Relaxed structures: ScOCl

Sheets with different numbers of (001) layers were taken from layered ScOCl, stacked as in the bulk. Each sheet stands free in vacuum, and its atoms and in-plane lattice relaxed.

ScOCl (Pmmn), relaxed in HSE06+D3 (VASP):
{"group": "Pmmn", "origin": 2, "cell": {"a": 3.463, "b": 3.952, "c": 8.306}, "sites": [["Cl", "2b", 0.25, 0.75, 0.331], ["O", "2b", 0.25, 0.75, 0.9628], ["Sc", "2a", 0.25, 0.25, 0.8866]]}

ScOCl (Pmmn), relaxed in rVV10 (our DFT code):
{"group": "Pmmn", "origin": 2, "cell": {"a": 3.493, "b": 3.978, "c": 8.053}, "sites": [["Cl", "2b", 0.25, 0.75, 0.3441], ["O", "2b", 0.25, 0.75, 0.9602], ["Sc", "2a", 0.25, 0.25, 0.8817]]}

ScOCl (Pmmn), relaxed in r2SCAN+rVV10 (our DFT code):
{"group": "Pmmn", "origin": 2, "cell": {"a": 3.46, "b": 3.94, "c": 8.096}, "sites": [["Cl", "2b", 0.25, 0.75, 0.3394], ["O", "2b", 0.25, 0.75, 0.9616], ["Sc", "2a", 0.25, 0.25, 0.8838]]}

ScOCl (Pmmn), relaxed in LDA (CP2K):
{"group": "Pmmn", "origin": 2, "cell": {"a": 3.403, "b": 3.894, "c": 7.844}, "sites": [["Cl", "2b", 0.25, 0.75, 0.3468], ["O", "2b", 0.25, 0.75, 0.9614], ["Sc", "2a", 0.25, 0.25, 0.8812]]}

A sheet of ScOCl (Pmmn), 1 layer, relaxed in HSE06+D3 (VASP):
6
Lattice="3.4608 0 0 0 3.9506 0 0 0 18.5422" pbc="T T F"
Cl 0 1.975 6.513
Sc 1.73 1.975 8.327
O 1.73 0 8.964
O 0 1.975 9.578
Sc 0 0 10.215
Cl 1.73 0 12.029

A sheet of ScOCl (Pmmn), 1 layer, relaxed in rVV10 (our DFT code):
6
Lattice="3.488 0 0 0 3.9752 0 0 0 18.5422" pbc="T T F"
Cl 0 1.988 6.493
Sc 1.744 1.988 8.315
O 1.744 0 8.952
O 0 1.988 9.59
Sc 0 0 10.227
Cl 1.744 0 12.05

A sheet of ScOCl (Pmmn), 1 layer, relaxed in r2SCAN+D3(BJ) (our DFT code):
6
Lattice="3.4571 0 0 0 3.9402 0 0 0 18.5422" pbc="T T F"
Cl 0 1.97 6.517
Sc 1.729 1.97 8.328
O 1.729 0 8.962
O 0 1.97 9.581
Sc 0 0 10.214
Cl 1.729 0 12.025

A sheet of ScOCl (Pmmn), 1 layer, relaxed in r2SCAN+rVV10 (our DFT code):
6
Lattice="3.4563 0 0 0 3.9393 0 0 0 18.5422" pbc="T T F"
Cl 0 1.97 6.519
Sc 1.728 1.97 8.329
O 1.728 0 8.961
O 0 1.97 9.581
Sc 0 0 10.213
Cl 1.728 0 12.023

A sheet of ScOCl (Pmmn), 1 layer, relaxed in LDA (CP2K):
6
Lattice="3.3979 0 0 0 3.8918 0 0 0 18.5422" pbc="T T F"
Cl 0 1.946 6.549
Sc 1.699 1.946 8.338
O 1.699 0 8.966
O 0 1.946 9.577
Sc 0 0 10.204
Cl 1.699 0 11.993

A sheet of ScOCl (Pmmn), 2 layers, relaxed in HSE06+D3 (VASP):
12
Lattice="3.4606 0 0 0 3.9499 0 0 0 26.595" pbc="T T F"
Cl 0 1.975 6.343
Sc 1.73 1.975 8.157
O 1.73 0 8.794
O 0 1.975 9.408
Sc 0 0 10.045
Cl 1.73 0 11.855
Cl 0 1.975 14.74
Sc 1.73 1.975 16.55
O 1.73 0 17.187
O 0 1.975 17.801
Sc 0 0 18.438
Cl 1.73 0 20.252

A sheet of ScOCl (Pmmn), 2 layers, relaxed in rVV10 (our DFT code):
12
Lattice="3.4903 0 0 0 3.9765 0 0 0 26.595" pbc="T T F"
Cl 0 1.988 6.487
Sc 1.745 1.988 8.309
O 1.745 0 8.944
O 0 1.988 9.583
Sc 0 0 10.217
Cl 1.745 0 12.037
Cl 0 1.988 14.558
Sc 1.745 1.988 16.377
O 1.745 0 17.012
O 0 1.988 17.651
Sc 0 0 18.286
Cl 1.745 0 20.108

A sheet of ScOCl (Pmmn), 2 layers, relaxed in r2SCAN+D3(BJ) (our DFT code):
12
Lattice="3.4583 0 0 0 3.9408 0 0 0 26.595" pbc="T T F"
Cl 0 1.97 6.501
Sc 1.729 1.97 8.312
O 1.729 0 8.943
O 0 1.97 9.564
Sc 0 0 10.195
Cl 1.729 0 12.001
Cl 0 1.97 14.594
Sc 1.729 1.97 16.4
O 1.729 0 17.031
O 0 1.97 17.652
Sc 0 0 18.283
Cl 1.729 0 20.094

A sheet of ScOCl (Pmmn), 2 layers, relaxed in r2SCAN+rVV10 (our DFT code):
12
Lattice="3.4579 0 0 0 3.9394 0 0 0 26.595" pbc="T T F"
Cl 0 1.97 6.492
Sc 1.729 1.97 8.301
O 1.729 0 8.933
O 0 1.97 9.553
Sc 0 0 10.185
Cl 1.729 0 11.992
Cl 0 1.97 14.603
Sc 1.729 1.97 16.41
O 1.729 0 17.042
O 0 1.97 17.662
Sc 0 0 18.294
Cl 1.729 0 20.103

A sheet of ScOCl (Pmmn), 2 layers, relaxed in LDA (CP2K):
12
Lattice="3.4003 0 0 0 3.8919 0 0 0 26.595" pbc="T T F"
Cl 0 1.946 6.642
Sc 1.7 1.946 8.431
O 1.7 0 9.061
O 0 1.946 9.667
Sc 0 0 10.298
Cl 1.7 0 12.087
Cl 0 1.946 14.508
Sc 1.7 1.946 16.297
O 1.7 0 16.928
O 0 1.946 17.534
Sc 0 0 18.164
Cl 1.7 0 19.953

A sheet of ScOCl (Pmmn), 3 layers, relaxed in HSE06+D3 (VASP):
18
Lattice="3.4622 0 0 0 3.9508 0 0 0 34.6477" pbc="T T F"
Cl 0 1.975 6.196
Sc 1.731 1.975 8.009
O 1.731 0 8.645
O 0 1.975 9.26
Sc 0 0 9.896
Cl 1.731 0 11.705
Cl 0 1.975 14.572
Sc 1.731 1.975 16.381
O 1.731 0 17.016
O 0 1.975 17.632
Sc 0 0 18.267
Cl 1.731 0 20.076
Cl 0 1.975 22.942
Sc 1.731 1.975 24.752
O 1.731 0 25.387
O 0 1.975 26.002
Sc 0 0 26.638
Cl 1.731 0 28.452

A sheet of ScOCl (Pmmn), 3 layers, relaxed in rVV10 (our DFT code):
18
Lattice="3.4912 0 0 0 3.9771 0 0 0 34.6477" pbc="T T F"
Cl 0 1.989 6.489
Sc 1.746 1.989 8.311
O 1.746 0 8.946
O 0 1.989 9.585
Sc 0 0 10.219
Cl 1.746 0 12.038
Cl 0 1.989 14.552
Sc 1.746 1.989 16.371
O 1.746 0 17.003
O 0 1.989 17.644
Sc 0 0 18.277
Cl 1.746 0 20.096
Cl 0 1.989 22.61
Sc 1.746 1.989 24.428
O 1.746 0 25.062
O 0 1.989 25.702
Sc 0 0 26.337
Cl 1.746 0 28.158

A sheet of ScOCl (Pmmn), 3 layers, relaxed in r2SCAN+D3(BJ) (our DFT code):
18
Lattice="3.459 0 0 0 3.9415 0 0 0 34.6477" pbc="T T F"
Cl 0 1.971 6.503
Sc 1.73 1.971 8.313
O 1.73 0 8.944
O 0 1.971 9.565
Sc 0 0 10.196
Cl 1.73 0 12.001
Cl 0 1.971 14.579
Sc 1.73 1.971 16.384
O 1.73 0 17.013
O 0 1.971 17.635
Sc 0 0 18.264
Cl 1.73 0 20.069
Cl 0 1.971 22.647
Sc 1.73 1.971 24.452
O 1.73 0 25.083
O 0 1.971 25.703
Sc 0 0 26.335
Cl 1.73 0 28.145

A sheet of ScOCl (Pmmn), 3 layers, relaxed in r2SCAN+rVV10 (our DFT code):
18
Lattice="3.4584 0 0 0 3.9395 0 0 0 34.6477" pbc="T T F"
Cl 0 1.97 6.469
Sc 1.729 1.97 8.279
O 1.729 0 8.91
O 0 1.97 9.531
Sc 0 0 10.162
Cl 1.729 0 11.969
Cl 0 1.97 14.575
Sc 1.729 1.97 16.383
O 1.729 0 17.013
O 0 1.97 17.635
Sc 0 0 18.265
Cl 1.729 0 20.072
Cl 0 1.97 22.678
Sc 1.729 1.97 24.486
O 1.729 0 25.117
O 0 1.97 25.738
Sc 0 0 26.369
Cl 1.729 0 28.179

A sheet of ScOCl (Pmmn), 3 layers, relaxed in LDA (CP2K):
18
Lattice="3.4019 0 0 0 3.894 0 0 0 34.6477" pbc="T T F"
Cl 0 1.947 6.778
Sc 1.701 1.947 8.567
O 1.701 0 9.195
O 0 1.947 9.802
Sc 0 0 10.43
Cl 1.701 0 12.218
Cl 0 1.947 14.605
Sc 1.701 1.947 16.392
O 1.701 0 17.02
O 0 1.947 17.627
Sc 0 0 18.255
Cl 1.701 0 20.043
Cl 0 1.947 22.43
Sc 1.701 1.947 24.218
O 1.701 0 24.846
O 0 1.947 25.453
Sc 0 0 26.081
Cl 1.701 0 27.87
